Computed properties of K2In2O2TeS (Pmm2)

This crystal was modelled from KGaOSe (Pmm2; itself a randomly generated crystal) by replacing Se by Te, then making a 1 + 1 superlattice of Te and S (001) planes (on the ordered crystal's own axes), then replacing Ga by In.

How was it computed?
The geometry is from r2SCAN (VASP, 520 eV cutoff) under symmetry constraints. Values from PBEsol (VASP) and the machine-learned potential SevenNet-0 follow a separate relaxation.

Computing times, on virtual CPUs of a shared Intel Xeon server
Method | k-points | One run
r2SCAN (VASP) | 11×9×3 | 3.3 min on 4 CPUs
PBEsol (VASP) | 11×9×3 | 5 min on 1 CPU
r2SCAN+rVV10 (VASP) | 11×9×3 | 15 min on 2 CPUs
SevenNet-0 | n/a | under 1 s on 1 CPU
One run is the wall time to compute the 8-atom cell from scratch, at fixed geometry with those k-points, plus any analysis of its bands, orbitals and charges, which differs between methods.

A machine-learned potential finds that this structure, once disturbed, distorts and gains at least 22 meV per atom. The formation energy's elemental references include the S8 molecule. The density of states is a broadened average over interpolated bands, and can be 20% or more from the value at the Fermi level itself.

Where are the atoms?
The crystal is orthorhombic (Pmm2). Its primitive cell in extended XYZ format, in Å:
8
Lattice="3.6259 0 0 0 4.2664 0 0 0 13.807" pbc="T T T"
O 1.813 0 5.327
O 1.813 0 12.652
K 1.813 2.133 3.736
K 1.813 2.133 11.19
In 0 0 6.425
In 0 0 13.763
S 0 2.133 1.244
Te 0 2.133 8.208

What does the calculation predict?
Formation energy (eV/atom): r2SCAN gives −1.177, PBEsol gives −1.023, SevenNet-0 gives −1.068
Volume per atom (Å³): r2SCAN gives 26.70, PBEsol gives 26.22, SevenNet-0 gives 27.53
Bulk modulus (GPa): SevenNet-0 gives 31
Density of states at E_F (states/eV per atom): r2SCAN gives 0.17, PBEsol gives 0.19

It has no band gap in r2SCAN, and the states at the Fermi level are mainly Te p and In s.

What is known of its stability?
At 0 K, SevenNet-0 finds a vibration that is very soft or unstable.